Relaxed crystal structures

UMn (Fd-3m), relaxed in PBEsol:
{"group": "Fd-3m", "origin": 2, "cell": {"a": 6.227}, "sites": [["U", "8a", 0.125, 0.125, 0.125], ["Mn", "8b", 0.375, 0.375, 0.375]]}

UMn (I213), relaxed in r2SCAN:
{"group": "I2_13", "cell": {"a": 6.548}, "sites": [["U", "8a", 0.0459, 0.0459, 0.0459], ["Mn", "8a", 0.297, 0.297, 0.297]]}
